Relaxed structures: R-3m RbSmSe2(10-14) on P63/mmc MoTe2(0001)

3 cells of RbSmSe2(10-14) on 11 of MoTe2(0001), with [20-2-1] along [5-4-10]; the film is strained by +2.6% and −2.8% in the plane and +0.3% along its normal. The learned potential PET-MAD placed the film on the substrate, for up to three pairs of terminations. DFT then relaxed up to 6 Å on each side of the interface, with the rest of the substrate held and the rest of the film rigid, and the same atoms of each slab alone.

The strained slab of R-3m RbSmSe2(10-14) alone (18 Rb, 36 Se and 18 Sm atoms), relaxed in r2SCAN+rVV10:
72
Lattice="-1.7729 9.2123 0 -12.4104 -3.0708 0 0 0 30.24" pbc="T T F"
Rb -12.521 1.689 7.054
Rb -8.383 2.714 7.056
Rb -4.245 3.739 7.056
Se -10.894 4.931 7.069
Se -6.757 5.955 7.07
Se -2.621 6.979 7.069
Se -9.992 -0.475 7.464
Se -5.855 0.549 7.464
Se -1.718 1.572 7.464
Sm -13.387 6.231 7.511
Sm -9.25 7.254 7.511
Sm -5.113 8.278 7.511
Se -13.39 6.324 10.309
Se -9.253 7.348 10.309
Se -5.116 8.371 10.309
Sm -9.998 -0.381 10.392
Sm -5.861 0.642 10.392
Sm -1.724 1.666 10.393
Rb -10.88 4.151 10.398
Rb -6.742 5.175 10.399
Rb -2.608 6.197 10.397
Se -12.502 1.031 10.588
Se -8.365 2.054 10.589
Se -4.228 3.078 10.589
Se -9.997 -0.489 13.342
Se -5.861 0.534 13.342
Se -1.724 1.558 13.342
Sm -12.461 0.976 13.549
Sm -8.325 1.999 13.549
Sm -4.188 3.023 13.549
Rb -13.349 5.582 13.549
Rb -9.212 6.605 13.549
Rb -5.076 7.629 13.549
Se -10.79 3.465 13.755
Se -6.653 4.488 13.755
Se -2.516 5.512 13.755
Se -12.44 0.945 16.499
Se -8.303 1.969 16.499
Se -4.167 2.992 16.499
Rb -9.882 -1.173 16.706
Rb -5.746 -0.149 16.706
Rb -1.609 0.875 16.706
Sm -10.768 3.434 16.706
Sm -6.631 4.457 16.706
Sm -2.494 5.481 16.706
Se -13.233 4.899 16.912
Se -9.096 5.923 16.912
Se -4.959 6.946 16.912
Se -10.74 3.403 19.599
Se -6.603 4.427 19.599
Se -2.467 5.45 19.599
Rb -12.355 0.241 19.828
Rb -8.218 1.264 19.828
Rb -4.081 2.288 19.828
Sm -13.228 4.776 19.808
Sm -9.091 5.799 19.808
Sm -4.954 6.823 19.808
Se -9.827 -1.976 19.9
Se -5.691 -0.953 19.9
Se -1.554 0.071 19.9
Sm -9.825 -1.885 22.649
Sm -5.688 -0.862 22.649
Sm -1.551 0.162 22.649
Se -13.234 4.862 22.685
Se -9.097 5.886 22.685
Se -4.96 6.909 22.685
Se -12.304 -0.64 23.116
Se -8.167 0.383 23.116
Se -4.03 1.407 23.116
Rb -10.692 2.662 23.117
Rb -6.555 3.686 23.117
Rb -2.419 4.709 23.117
